Relaxed point defects in CoTi2Ta3O12 (Cmmm)

Each is one defect in a periodic cell, named by the atoms that it adds and removes. Nearby atoms may have rearranged, and its site needn't be the most stable one. Unless it was free, the lattice is the bulk crystal's, which may come from another functional.

One O vacancy (Co4O47Ta12Ti8, net moment 8.4 μB), relaxed in r2SCAN:
71
Lattice="6.6788 6.572 0 0 -6.572 -9.14 -13.3577 -13.1441 -18.28" pbc="T T T"
Ti -10.032 -16.42 -24.415
O -8.707 -13.144 -24.384
O -12.052 -16.41 -24.335
O -10.013 -15.146 -22.861
O -6.702 -11.846 -22.863
Ta -9.983 -13.144 -22.806
O -8.674 -13.144 -21.401
O -5.373 -9.878 -21.365
Ti -6.689 -13.144 -21.298
Ti -3.353 -9.869 -21.285
O -10.061 -11.205 -19.955
O -3.382 -8.511 -19.955
O -6.693 -11.816 -19.937
O -6.591 -7.906 -19.909
Ta -6.685 -9.858 -19.778
Ta -10.173 -13.144 -19.691
Co -12.47 -13.144 -18.28
O -8.783 -13.144 -18.28
Co -6.756 -13.144 -18.28
Co -10.032 -9.896 -18.28
O -7.975 -9.861 -18.28
O -5.398 -9.898 -18.28
Co -3.353 -9.82 -18.28
Ta -3.494 -6.572 -16.869
Ta -6.685 -9.858 -16.782
O -6.591 -7.906 -16.651
O -6.693 -11.816 -16.623
O -10.061 -11.205 -16.605
O -3.382 -8.511 -16.605
Ti -3.353 -9.869 -15.275
Ti -6.674 -6.572 -15.319
Ti -0.01 -6.572 -15.262
O -5.373 -9.878 -15.195
O -8.004 -9.843 -15.226
O -1.995 -6.572 -15.159
O -4.694 -6.572 -15.123
Ta -3.305 -6.572 -13.754
Ta -6.693 -9.858 -13.71
O -3.334 -8.574 -13.699
O -6.702 -7.87 -13.723
O -0.023 -5.274 -13.697
O -3.334 -4.57 -13.699
O -4.66 -6.572 -12.211
O -2.028 -6.572 -12.176
O -1.325 -3.301 -12.194
O 1.306 -3.266 -12.225
Ti 3.325 -3.276 -12.145
O 0.088 -5.238 -10.769
O -3.355 -4.603 -10.782
O 3.324 -1.969 -10.782
O -0.015 -1.328 -10.797
Ta -3.36 -6.572 -10.633
Ta -0.006 -3.286 -10.638
O -4.674 -6.572 -9.14
O -2.139 -6.572 -9.14
O -1.296 -3.283 -9.14
O 1.281 -3.246 -9.14
Ta -0.006 -3.286 -7.642
Ta 3.319 0 -7.647
O 0.088 -5.238 -7.511
O -3.355 -4.603 -7.498
O 3.324 -1.969 -7.498
O -0.015 -1.328 -7.483
O -1.325 -3.301 -6.086
O 2.019 0 -6.069
Ta -0.014 -3.286 -4.57
O -0.023 -1.298 -4.557
O 3.344 2.002 -4.581
O 1.985 0 -3.157
O 5.354 3.301 -3.054
Ti 0.005 0 -2.961
